Relaxed structures from a DFT study of the reaction GeH4(g) → GeH3* + H* (dissociative adsorption) at the two atoms of the upper terrace's last dimer (bare Si and bare Si) on otherwise H-covered Si(001)-2×1 with rebonded SB steps

They can include metastable forms and reference structures, such as a clean host or a free molecule. Learned potentials proposed many of the starting structures, and made any amorphous part.

A slab (GeH94Si204), relaxed in r2SCAN+rVV10 with the first 128 atoms held:
299
Lattice="15.3748 0 0 0 30.7495 0 0 0 25" pbc="T T F"
H 1.922 0.789 6
H 5.766 0.789 6
H 9.609 0.789 6
H 13.453 0.789 6
H 1.922 3.055 6
H 5.766 3.055 6
H 9.609 3.055 6
H 13.453 3.055 6
H 1.922 4.633 6
H 5.766 4.633 6
H 9.609 4.633 6
H 13.453 4.633 6
H 1.922 6.899 6
H 5.766 6.899 6
H 9.609 6.899 6
H 13.453 6.899 6
H 1.922 8.476 6
H 5.766 8.476 6
H 9.609 8.476 6
H 13.453 8.476 6
H 1.922 10.742 6
H 5.766 10.742 6
H 9.609 10.742 6
H 13.453 10.742 6
H 1.922 12.32 6
H 5.766 12.32 6
H 9.609 12.32 6
H 13.453 12.32 6
H 1.922 14.586 6
H 5.766 14.586 6
H 9.609 14.586 6
H 13.453 14.586 6
H 1.922 16.164 6
H 5.766 16.164 6
H 9.609 16.164 6
H 13.453 16.164 6
H 1.922 18.43 6
H 5.766 18.43 6
H 9.609 18.43 6
H 13.453 18.43 6
H 1.922 20.007 6
H 5.766 20.007 6
H 9.609 20.007 6
H 13.453 20.007 6
H 1.922 22.273 6
H 5.766 22.273 6
H 9.609 22.273 6
H 13.453 22.273 6
H 1.922 23.851 6
H 5.766 23.851 6
H 9.609 23.851 6
H 13.453 23.851 6
H 1.922 26.117 6
H 5.766 26.117 6
H 9.609 26.117 6
H 13.453 26.117 6
H 1.922 27.695 6
H 5.766 27.695 6
H 9.609 27.695 6
H 13.453 27.695 6
H 1.922 29.961 6
H 5.766 29.961 6
H 9.609 29.961 6
H 13.453 29.961 6
Si 1.922 1.922 6.968
Si 5.766 1.922 6.968
Si 9.609 1.922 6.968
Si 13.453 1.922 6.968
Si 1.922 5.766 6.968
Si 5.766 5.766 6.968
Si 9.609 5.766 6.968
Si 13.453 5.766 6.968
Si 1.922 9.609 6.968
Si 5.766 9.609 6.968
Si 9.609 9.609 6.968
Si 13.453 9.609 6.968
Si 1.922 13.453 6.968
Si 5.766 13.453 6.968
Si 9.609 13.453 6.968
Si 13.453 13.453 6.968
Si 1.922 17.297 6.968
Si 5.766 17.297 6.968
Si 9.609 17.297 6.968
Si 13.453 17.297 6.968
Si 1.922 21.14 6.968
Si 5.766 21.14 6.968
Si 9.609 21.14 6.968
Si 13.453 21.14 6.968
Si 1.922 24.984 6.968
Si 5.766 24.984 6.968
Si 9.609 24.984 6.968
Si 13.453 24.984 6.968
Si 1.922 28.828 6.968
Si 5.766 28.828 6.968
Si 9.609 28.828 6.968
Si 13.453 28.828 6.968
Si 0 1.922 8.327
Si 3.844 1.922 8.327
Si 7.687 1.922 8.327
Si 11.531 1.922 8.327
Si 0 5.766 8.327
Si 3.844 5.766 8.327
Si 7.687 5.766 8.327
Si 11.531 5.766 8.327
Si 0 9.609 8.327
Si 3.844 9.609 8.327
Si 7.687 9.609 8.327
Si 11.531 9.609 8.327
Si 0 13.453 8.327
Si 3.844 13.453 8.327
Si 7.687 13.453 8.327
Si 11.531 13.453 8.327
Si 0 17.297 8.327
Si 3.844 17.297 8.327
Si 7.687 17.297 8.327
Si 11.531 17.297 8.327
Si 0 21.14 8.327
Si 3.844 21.14 8.327
Si 7.687 21.14 8.327
Si 11.531 21.14 8.327
Si 0 24.984 8.327
Si 3.844 24.984 8.327
Si 7.687 24.984 8.327
Si 11.531 24.984 8.327
Si 0 28.828 8.327
Si 3.844 28.828 8.327
Si 7.687 28.828 8.327
Si 11.531 28.828 8.327
Si 0 3.844 9.63
Si 3.844 3.844 9.63
Si 7.688 3.844 9.63
Si 11.531 3.843 9.63
Si 3.856 11.526 9.615
Si 7.658 11.524 9.611
Si 11.541 11.528 9.618
Si 15.346 11.527 9.617
Si 3.864 26.911 9.616
Si 7.668 26.911 9.616
Si 11.552 26.911 9.615
Si 15.356 26.911 9.615
Si 3.872 15.38 9.671
Si 7.672 15.379 9.674
Si 11.559 15.38 9.67
Si 15.35 15.381 9.67
Si 3.874 19.219 9.71
Si 7.653 19.22 9.708
Si 11.565 19.22 9.708
Si 15.339 19.217 9.714
Si 3.869 23.057 9.669
Si 7.663 23.057 9.668
Si 11.558 23.057 9.668
Si 15.351 23.057 9.668
Si 3.843 7.716 9.791
Si 7.688 7.717 9.794
Si 11.536 7.716 9.792
Si 15.372 7.717 9.794
Si 3.846 30.719 9.794
Si 7.686 30.719 9.794
Si 11.534 30.719 9.794
Si 15.373 30.719 9.794
Si 1.922 3.843 10.944
Si 5.766 3.842 10.944
Si 9.61 3.842 10.944
Si 13.453 3.843 10.944
Si 1.915 11.496 10.868
Si 9.592 11.491 10.864
Si 1.923 26.94 10.869
Si 9.61 26.944 10.868
Si 5.759 11.575 10.956
Si 13.444 11.58 10.963
Si 1.923 15.38 10.954
Si 9.619 15.381 10.965
Si 1.921 19.217 11.007
Si 9.61 19.233 10.997
Si 1.923 23.056 10.953
Si 9.611 23.064 10.95
Si 5.766 26.858 10.958
Si 13.454 26.858 10.957
Si 5.773 15.426 11.076
Si 13.455 15.429 11.077
Si 5.767 23.01 11.073
Si 13.455 23.01 11.072
Si 1.921 7.756 11.233
Si 5.763 7.77 11.237
Si 9.616 7.753 11.232
Si 13.454 7.778 11.246
Si 5.764 19.223 11.171
Si 13.449 19.216 11.18
Si 1.922 30.679 11.234
Si 5.766 30.659 11.244
Si 9.61 30.681 11.233
Si 13.454 30.659 11.244
Si 1.916 13.392 12.161
Si 9.623 13.388 12.173
Si 1.923 25.043 12.161
Si 9.611 25.049 12.16
Si 5.757 13.465 12.34
Si 13.442 13.472 12.344
Si 1.922 17.268 12.307
Si 9.633 17.284 12.299
Si 1.923 21.167 12.305
Si 9.614 21.177 12.299
Si 5.768 24.968 12.339
Si 13.454 24.968 12.337
Si 1.922 2.009 12.428
Si 5.766 2.003 12.426
Si 9.61 2.009 12.428
Si 13.453 2.003 12.426
Si 1.922 5.677 12.428
Si 5.765 5.681 12.425
Si 9.611 5.675 12.427
Si 13.453 5.684 12.426
Si 1.919 9.847 12.524
Si 9.63 9.841 12.517
Si 5.759 9.865 12.55
Si 1.922 28.588 12.525
Si 9.611 28.592 12.524
Si 13.45 9.878 12.563
Si 5.761 17.277 12.553
Si 13.442 17.269 12.567
Si 5.768 21.167 12.558
Si 13.454 21.167 12.554
Si 5.766 28.559 12.558
Si 13.454 28.559 12.558
Si -0.001 2.638 13.641
Si 3.845 2.637 13.641
Si 7.686 2.638 13.641
Si 11.534 2.637 13.642
Si 3.845 5.048 13.641
Si 7.687 5.049 13.64
Si 11.534 5.048 13.642
Si 15.373 5.049 13.641
Si 0.056 13.132 13.566
Si 3.774 13.126 13.569
Si 7.736 13.065 13.558
Si 11.465 13.162 13.595
Si 0.063 25.303 13.567
Si 3.783 25.304 13.567
Si 7.752 25.311 13.567
Si 11.471 25.307 13.566
Si 0.022 10.633 13.736
Si 3.818 10.627 13.735
Si 7.717 10.578 13.72
Si 11.517 10.654 13.745
Si 0.024 27.802 13.736
Si 3.821 27.803 13.736
Si 7.712 27.807 13.735
Si 11.508 27.805 13.735
Si 11.408 17.142 13.829
Si 0.112 17.18 13.804
Si 3.728 17.179 13.81
Si 7.807 17.241 13.785
Si 0.116 21.256 13.804
Si 3.73 21.257 13.804
Si 7.81 21.276 13.8
Si 11.419 21.261 13.802
Si 8.651 15.073 14.527
Si 0.703 15.065 14.9
Si 3.123 15.061 14.899
Si 0.712 23.37 14.9
Si 3.133 23.37 14.901
Si 8.404 23.383 14.9
Si 10.824 23.375 14.899
H 0 2.111 15.039
H 3.845 2.112 15.039
H 7.687 2.113 15.039
H 11.533 2.11 15.039
H 0 5.575 15.039
H 3.845 5.575 15.039
H 7.687 5.576 15.038
H 11.532 5.574 15.039
Si 10.904 15.069 15.046
Si 0.713 19.218 14.981
Si 3.128 19.219 14.983
Si 10.842 19.219 14.977
Si 8.428 19.256 14.982
H 0.041 10.142 15.146
H 3.805 10.135 15.144
H 7.728 10.114 15.138
H 11.486 10.133 15.144
H 0.04 28.294 15.146
H 3.805 28.294 15.146
H 7.728 28.299 15.144
H 11.493 28.297 15.145
H 7.654 14.947 16.345
H 0.226 15.065 16.316
H 3.603 15.054 16.316
H 0.229 23.369 16.314
H 3.617 23.369 16.314
H 7.916 23.376 16.312
H 11.309 23.375 16.312
H 0.222 19.219 16.392
H 3.623 19.218 16.393
H 7.913 19.24 16.384
H 11.323 19.24 16.391
H 5.894 16.66 16.652
Ge 6.952 15.864 17.398
H 8.027 16.764 17.978
H 6.337 14.953 18.449

A slab (GeH94Si204), relaxed in r2SCAN+rVV10 with the first 128 atoms held:
299
Lattice="15.3748 0 0 0 30.7495 0 0 0 25" pbc="T T F"
H 1.922 0.789 6
H 5.766 0.789 6
H 9.609 0.789 6
H 13.453 0.789 6
H 1.922 3.055 6
H 5.766 3.055 6
H 9.609 3.055 6
H 13.453 3.055 6
H 1.922 4.633 6
H 5.766 4.633 6
H 9.609 4.633 6
H 13.453 4.633 6
H 1.922 6.899 6
H 5.766 6.899 6
H 9.609 6.899 6
H 13.453 6.899 6
H 1.922 8.476 6
H 5.766 8.476 6
H 9.609 8.476 6
H 13.453 8.476 6
H 1.922 10.742 6
H 5.766 10.742 6
H 9.609 10.742 6
H 13.453 10.742 6
H 1.922 12.32 6
H 5.766 12.32 6
H 9.609 12.32 6
H 13.453 12.32 6
H 1.922 14.586 6
H 5.766 14.586 6
H 9.609 14.586 6
H 13.453 14.586 6
H 1.922 16.164 6
H 5.766 16.164 6
H 9.609 16.164 6
H 13.453 16.164 6
H 1.922 18.43 6
H 5.766 18.43 6
H 9.609 18.43 6
H 13.453 18.43 6
H 1.922 20.007 6
H 5.766 20.007 6
H 9.609 20.007 6
H 13.453 20.007 6
H 1.922 22.273 6
H 5.766 22.273 6
H 9.609 22.273 6
H 13.453 22.273 6
H 1.922 23.851 6
H 5.766 23.851 6
H 9.609 23.851 6
H 13.453 23.851 6
H 1.922 26.117 6
H 5.766 26.117 6
H 9.609 26.117 6
H 13.453 26.117 6
H 1.922 27.695 6
H 5.766 27.695 6
H 9.609 27.695 6
H 13.453 27.695 6
H 1.922 29.961 6
H 5.766 29.961 6
H 9.609 29.961 6
H 13.453 29.961 6
Si 1.922 1.922 6.968
Si 5.766 1.922 6.968
Si 9.609 1.922 6.968
Si 13.453 1.922 6.968
Si 1.922 5.766 6.968
Si 5.766 5.766 6.968
Si 9.609 5.766 6.968
Si 13.453 5.766 6.968
Si 1.922 9.609 6.968
Si 5.766 9.609 6.968
Si 9.609 9.609 6.968
Si 13.453 9.609 6.968
Si 1.922 13.453 6.968
Si 5.766 13.453 6.968
Si 9.609 13.453 6.968
Si 13.453 13.453 6.968
Si 1.922 17.297 6.968
Si 5.766 17.297 6.968
Si 9.609 17.297 6.968
Si 13.453 17.297 6.968
Si 1.922 21.14 6.968
Si 5.766 21.14 6.968
Si 9.609 21.14 6.968
Si 13.453 21.14 6.968
Si 1.922 24.984 6.968
Si 5.766 24.984 6.968
Si 9.609 24.984 6.968
Si 13.453 24.984 6.968
Si 1.922 28.828 6.968
Si 5.766 28.828 6.968
Si 9.609 28.828 6.968
Si 13.453 28.828 6.968
Si 0 1.922 8.327
Si 3.844 1.922 8.327
Si 7.687 1.922 8.327
Si 11.531 1.922 8.327
Si 0 5.766 8.327
Si 3.844 5.766 8.327
Si 7.687 5.766 8.327
Si 11.531 5.766 8.327
Si 0 9.609 8.327
Si 3.844 9.609 8.327
Si 7.687 9.609 8.327
Si 11.531 9.609 8.327
Si 0 13.453 8.327
Si 3.844 13.453 8.327
Si 7.687 13.453 8.327
Si 11.531 13.453 8.327
Si 0 17.297 8.327
Si 3.844 17.297 8.327
Si 7.687 17.297 8.327
Si 11.531 17.297 8.327
Si 0 21.14 8.327
Si 3.844 21.14 8.327
Si 7.687 21.14 8.327
Si 11.531 21.14 8.327
Si 0 24.984 8.327
Si 3.844 24.984 8.327
Si 7.687 24.984 8.327
Si 11.531 24.984 8.327
Si 0 28.828 8.327
Si 3.844 28.828 8.327
Si 7.687 28.828 8.327
Si 11.531 28.828 8.327
Si 0 3.844 9.63
Si 3.843 3.844 9.63
Si 7.687 3.843 9.63
Si 11.53 3.844 9.63
Si 3.872 11.527 9.617
Si 7.677 11.528 9.618
Si 11.56 11.524 9.611
Si 15.362 11.526 9.615
Si 3.862 26.911 9.615
Si 7.667 26.911 9.615
Si 11.55 26.911 9.616
Si 15.355 26.911 9.616
Si 3.869 15.381 9.67
Si 7.659 15.38 9.669
Si 11.547 15.379 9.673
Si 15.347 15.38 9.671
Si 3.88 19.217 9.714
Si 7.653 19.22 9.708
Si 11.565 19.22 9.708
Si 15.344 19.219 9.71
Si 3.867 23.057 9.668
Si 7.661 23.057 9.668
Si 11.555 23.057 9.669
Si 15.349 23.057 9.669
Si 0 7.716 9.792
Si 3.847 7.717 9.794
Si 7.682 7.716 9.792
Si 11.53 7.718 9.794
Si 3.845 30.719 9.794
Si 7.685 30.719 9.794
Si 11.533 30.719 9.794
Si 15.373 30.719 9.794
Si 1.922 3.843 10.944
Si 5.765 3.843 10.944
Si 9.608 3.842 10.944
Si 13.453 3.842 10.944
Si 1.929 11.496 10.869
Si 9.626 11.491 10.865
Si 1.921 26.94 10.869
Si 9.608 26.944 10.868
Si 5.775 11.58 10.963
Si 13.459 11.575 10.956
Si 1.92 15.381 10.954
Si 9.599 15.381 10.963
Si 1.923 19.217 11.007
Si 9.609 19.232 10.997
Si 1.921 23.056 10.953
Si 9.607 23.063 10.951
Si 5.765 26.858 10.957
Si 13.452 26.858 10.958
Si 5.764 15.429 11.077
Si 13.446 15.426 11.075
Si 5.764 23.01 11.072
Si 13.452 23.01 11.073
Si 1.923 7.756 11.233
Si 5.765 7.779 11.246
Si 9.603 7.753 11.232
Si 13.455 7.77 11.237
Si 5.769 19.215 11.181
Si 13.454 19.222 11.171
Si 1.922 30.679 11.234
Si 5.765 30.659 11.244
Si 9.609 30.681 11.233
Si 13.453 30.659 11.244
Si 1.927 13.393 12.162
Si 9.594 13.389 12.173
Si 1.921 25.043 12.161
Si 9.607 25.048 12.16
Si 5.777 13.472 12.344
Si 13.461 13.465 12.339
Si 1.923 17.268 12.307
Si 9.584 17.284 12.298
Si 1.921 21.167 12.305
Si 9.604 21.177 12.3
Si 5.764 24.968 12.337
Si 13.451 24.968 12.339
Si 1.922 2.009 12.428
Si 5.765 2.003 12.426
Si 9.608 2.009 12.428
Si 13.453 2.003 12.426
Si 1.922 5.677 12.428
Si 5.765 5.684 12.426
Si 9.607 5.676 12.427
Si 13.453 5.681 12.425
Si 1.925 9.847 12.524
Si 9.587 9.841 12.517
Si 1.921 28.588 12.525
Si 9.608 28.592 12.524
Si 5.769 9.879 12.563
Si 13.459 9.866 12.55
Si 5.778 17.269 12.568
Si 13.457 17.276 12.553
Si 5.765 21.166 12.555
Si 13.45 21.167 12.557
Si 5.764 28.559 12.559
Si 13.453 28.559 12.558
Si 3.845 2.638 13.641
Si 7.685 2.637 13.642
Si 11.532 2.638 13.641
Si 15.373 2.637 13.641
Si -0.001 5.048 13.641
Si 3.845 5.049 13.641
Si 7.685 5.048 13.642
Si 11.531 5.049 13.64
Si 0.069 13.127 13.569
Si 3.788 13.133 13.566
Si 11.481 13.066 13.556
Si 7.753 13.166 13.597
Si 0.061 25.304 13.567
Si 3.781 25.304 13.567
Si 7.748 25.307 13.566
Si 11.466 25.311 13.567
Si 0.025 10.627 13.735
Si 3.822 10.634 13.736
Si 11.501 10.58 13.72
Si 7.702 10.657 13.745
Si 0.023 27.803 13.736
Si 3.819 27.802 13.736
Si 7.71 27.804 13.735
Si 11.506 27.807 13.735
Si 7.811 17.137 13.829
Si 0.116 17.18 13.809
Si 3.732 17.18 13.804
Si 11.409 17.238 13.783
Si 0.114 21.257 13.804
Si 3.728 21.256 13.803
Si 7.8 21.259 13.803
Si 11.409 21.275 13.799
Si 10.568 15.071 14.541
Si 0.721 15.062 14.899
Si 3.141 15.065 14.9
Si 0.711 23.37 14.901
Si 3.132 23.37 14.9
Si 8.394 23.374 14.899
Si 10.814 23.382 14.899
H -0.001 2.112 15.039
H 3.844 2.112 15.039
H 7.686 2.11 15.039
H 11.531 2.113 15.039
H 3.844 5.575 15.039
H 7.686 5.574 15.039
H 11.531 5.576 15.038
H 15.373 5.575 15.039
Si 0.716 19.22 14.982
Si 3.131 19.218 14.981
Si 8.377 19.215 14.976
Si 10.791 19.254 14.979
H 0.038 10.136 15.144
H 3.803 10.143 15.146
H 7.732 10.134 15.144
H 11.491 10.117 15.138
Si 8.307 15.067 15.063
H 0.039 28.294 15.146
H 3.804 28.294 15.146
H 7.726 28.296 15.145
H 11.491 28.298 15.144
H 11.527 14.947 16.306
H 0.239 15.056 16.315
H 3.617 15.066 16.316
H 0.227 23.369 16.314
H 3.615 23.369 16.314
H 7.909 23.375 16.312
H 11.302 23.375 16.312
H 0.222 19.219 16.393
H 3.621 19.219 16.392
H 7.899 19.235 16.392
H 11.307 19.238 16.381
H 13.295 16.653 16.606
Ge 12.23 15.876 17.36
H 11.151 16.783 17.917
H 12.829 14.965 18.42

A slab (GeH94Si204), relaxed in r2SCAN+rVV10 with the first 128 atoms held:
299
Lattice="15.3748 0 0 0 30.7495 0 0 0 25" pbc="T T F"
H 1.922 0.789 6
H 5.766 0.789 6
H 9.609 0.789 6
H 13.453 0.789 6
H 1.922 3.055 6
H 5.766 3.055 6
H 9.609 3.055 6
H 13.453 3.055 6
H 1.922 4.633 6
H 5.766 4.633 6
H 9.609 4.633 6
H 13.453 4.633 6
H 1.922 6.899 6
H 5.766 6.899 6
H 9.609 6.899 6
H 13.453 6.899 6
H 1.922 8.476 6
H 5.766 8.476 6
H 9.609 8.476 6
H 13.453 8.476 6
H 1.922 10.742 6
H 5.766 10.742 6
H 9.609 10.742 6
H 13.453 10.742 6
H 1.922 12.32 6
H 5.766 12.32 6
H 9.609 12.32 6
H 13.453 12.32 6
H 1.922 14.586 6
H 5.766 14.586 6
H 9.609 14.586 6
H 13.453 14.586 6
H 1.922 16.164 6
H 5.766 16.164 6
H 9.609 16.164 6
H 13.453 16.164 6
H 1.922 18.43 6
H 5.766 18.43 6
H 9.609 18.43 6
H 13.453 18.43 6
H 1.922 20.007 6
H 5.766 20.007 6
H 9.609 20.007 6
H 13.453 20.007 6
H 1.922 22.273 6
H 5.766 22.273 6
H 9.609 22.273 6
H 13.453 22.273 6
H 1.922 23.851 6
H 5.766 23.851 6
H 9.609 23.851 6
H 13.453 23.851 6
H 1.922 26.117 6
H 5.766 26.117 6
H 9.609 26.117 6
H 13.453 26.117 6
H 1.922 27.695 6
H 5.766 27.695 6
H 9.609 27.695 6
H 13.453 27.695 6
H 1.922 29.961 6
H 5.766 29.961 6
H 9.609 29.961 6
H 13.453 29.961 6
Si 1.922 1.922 6.968
Si 5.766 1.922 6.968
Si 9.609 1.922 6.968
Si 13.453 1.922 6.968
Si 1.922 5.766 6.968
Si 5.766 5.766 6.968
Si 9.609 5.766 6.968
Si 13.453 5.766 6.968
Si 1.922 9.609 6.968
Si 5.766 9.609 6.968
Si 9.609 9.609 6.968
Si 13.453 9.609 6.968
Si 1.922 13.453 6.968
Si 5.766 13.453 6.968
Si 9.609 13.453 6.968
Si 13.453 13.453 6.968
Si 1.922 17.297 6.968
Si 5.766 17.297 6.968
Si 9.609 17.297 6.968
Si 13.453 17.297 6.968
Si 1.922 21.14 6.968
Si 5.766 21.14 6.968
Si 9.609 21.14 6.968
Si 13.453 21.14 6.968
Si 1.922 24.984 6.968
Si 5.766 24.984 6.968
Si 9.609 24.984 6.968
Si 13.453 24.984 6.968
Si 1.922 28.828 6.968
Si 5.766 28.828 6.968
Si 9.609 28.828 6.968
Si 13.453 28.828 6.968
Si 0 1.922 8.327
Si 3.844 1.922 8.327
Si 7.687 1.922 8.327
Si 11.531 1.922 8.327
Si 0 5.766 8.327
Si 3.844 5.766 8.327
Si 7.687 5.766 8.327
Si 11.531 5.766 8.327
Si 0 9.609 8.327
Si 3.844 9.609 8.327
Si 7.687 9.609 8.327
Si 11.531 9.609 8.327
Si 0 13.453 8.327
Si 3.844 13.453 8.327
Si 7.687 13.453 8.327
Si 11.531 13.453 8.327
Si 0 17.297 8.327
Si 3.844 17.297 8.327
Si 7.687 17.297 8.327
Si 11.531 17.297 8.327
Si 0 21.14 8.327
Si 3.844 21.14 8.327
Si 7.687 21.14 8.327
Si 11.531 21.14 8.327
Si 0 24.984 8.327
Si 3.844 24.984 8.327
Si 7.687 24.984 8.327
Si 11.531 24.984 8.327
Si 0 28.828 8.327
Si 3.844 28.828 8.327
Si 7.687 28.828 8.327
Si 11.531 28.828 8.327
Si 0 3.843 9.63
Si 3.843 3.843 9.63
Si 7.688 3.843 9.63
Si 11.531 3.843 9.63
Si 3.864 11.526 9.615
Si 7.67 11.525 9.615
Si 11.55 11.525 9.614
Si 15.356 11.526 9.615
Si 3.863 26.911 9.615
Si 7.667 26.911 9.615
Si 11.551 26.911 9.615
Si 15.355 26.911 9.615
Si 3.871 15.381 9.672
Si 7.67 15.38 9.674
Si 11.547 15.38 9.674
Si 15.347 15.381 9.672
Si 3.877 19.219 9.711
Si 7.654 19.221 9.708
Si 11.564 19.221 9.708
Si 15.342 19.219 9.711
Si 3.868 23.057 9.669
Si 7.662 23.057 9.668
Si 11.556 23.057 9.668
Si 15.35 23.057 9.669
Si 0 7.716 9.791
Si 3.844 7.716 9.792
Si 7.686 7.716 9.793
Si 11.533 7.716 9.793
Si 3.845 30.719 9.794
Si 7.685 30.719 9.794
Si 11.533 30.719 9.794
Si 15.373 30.719 9.794
Si 1.922 3.843 10.944
Si 5.766 3.842 10.944
Si 9.609 3.84 10.944
Si 13.453 3.841 10.944
Si 1.922 11.496 10.869
Si 9.611 11.484 10.866
Si 1.922 26.94 10.869
Si 9.609 26.946 10.867
Si 5.767 11.575 10.957
Si 13.453 11.574 10.956
Si 1.922 15.381 10.954
Si 9.609 15.375 10.977
Si 1.922 19.219 11.007
Si 9.609 19.232 11.001
Si 1.922 23.057 10.953
Si 9.609 23.065 10.95
Si 5.765 26.859 10.957
Si 13.453 26.859 10.957
Si 5.771 15.429 11.079
Si 13.446 15.428 11.078
Si 5.765 23.012 11.072
Si 13.453 23.013 11.072
Si 9.609 7.747 11.232
Si 1.922 7.755 11.233
Si 5.763 7.77 11.239
Si 13.456 7.769 11.238
Si 5.767 19.223 11.175
Si 13.452 19.224 11.174
Si 1.922 30.679 11.233
Si 5.765 30.66 11.244
Si 9.609 30.681 11.232
Si 13.454 30.66 11.244
Si 1.922 13.392 12.161
Si 9.609 13.379 12.18
Si 1.922 25.044 12.161
Si 9.609 25.051 12.159
Si 5.76 13.465 12.339
Si 13.459 13.465 12.339
Si 1.922 17.27 12.304
Si 9.608 17.282 12.311
Si 1.922 21.169 12.304
Si 9.609 21.18 12.3
Si 5.766 24.97 12.338
Si 13.452 24.97 12.338
Si 1.922 2.009 12.428
Si 5.765 2.002 12.426
Si 9.609 2.008 12.429
Si 13.453 2.002 12.426
Si 1.922 5.676 12.429
Si 5.765 5.681 12.426
Si 9.609 5.671 12.427
Si 13.453 5.681 12.426
Si 1.922 9.846 12.523
Si 9.609 9.831 12.517
Si 13.461 9.865 12.549
Si 1.922 28.589 12.525
Si 9.609 28.594 12.522
Si 5.759 9.866 12.551
Si 5.763 17.279 12.56
Si 13.456 17.278 12.559
Si 5.767 21.17 12.557
Si 13.452 21.171 12.557
Si 5.764 28.56 12.557
Si 13.454 28.56 12.557
Si -0.001 2.637 13.642
Si 3.845 2.637 13.642
Si 7.686 2.636 13.642
Si 11.533 2.636 13.642
Si -0.001 5.048 13.642
Si 3.845 5.048 13.642
Si 7.686 5.047 13.641
Si 11.533 5.047 13.641
Si 0.066 13.129 13.569
Si 3.779 13.129 13.57
Si 7.735 13.088 13.568
Si 11.485 13.084 13.568
Si 0.062 25.305 13.567
Si 3.782 25.305 13.567
Si 7.75 25.315 13.565
Si 11.468 25.315 13.565
Si 0.024 10.629 13.734
Si 3.82 10.629 13.735
Si 7.701 10.598 13.731
Si 11.518 10.592 13.731
Si 0.024 27.804 13.736
Si 3.82 27.804 13.736
Si 7.711 27.81 13.733
Si 11.507 27.81 13.733
Si 0.118 17.182 13.807
Si 3.726 17.182 13.807
Si 7.798 17.227 13.815
Si 11.42 17.232 13.814
Si 0.115 21.259 13.804
Si 3.728 21.259 13.804
Si 7.806 21.281 13.803
Si 11.413 21.282 13.802
Si 8.459 15.083 14.723
Si 10.734 15.085 14.688
Si 0.712 15.066 14.9
Si 3.132 15.066 14.901
Si 0.712 23.372 14.901
Si 3.132 23.372 14.901
Si 8.399 23.39 14.9
Si 10.819 23.39 14.901
H 0 2.111 15.039
H 3.844 2.111 15.039
H 7.686 2.11 15.039
H 11.532 2.11 15.039
H -0.001 5.574 15.039
H 3.845 5.574 15.039
H 7.687 5.575 15.038
H 11.532 5.574 15.039
Si 0.714 19.222 14.982
Si 3.129 19.221 14.982
Si 8.401 19.261 14.995
Si 10.814 19.263 14.995
H 0.037 10.136 15.143
H 3.806 10.137 15.144
H 7.712 10.103 15.14
H 11.509 10.099 15.139
H 0.039 28.295 15.145
H 3.804 28.295 15.145
H 7.727 28.302 15.143
H 11.491 28.302 15.143
H 9.733 12.033 16.087
H 0.228 15.066 16.314
H 3.615 15.067 16.315
H 0.227 23.371 16.314
H 3.616 23.371 16.314
H 7.91 23.385 16.312
H 11.308 23.384 16.312
H 0.22 19.221 16.392
H 3.622 19.221 16.392
H 7.904 19.256 16.403
H 11.315 19.256 16.402
H 7.597 12.454 17.269
Ge 9.047 12.03 17.447
H 9.105 10.627 18.033
H 9.761 13.007 18.369
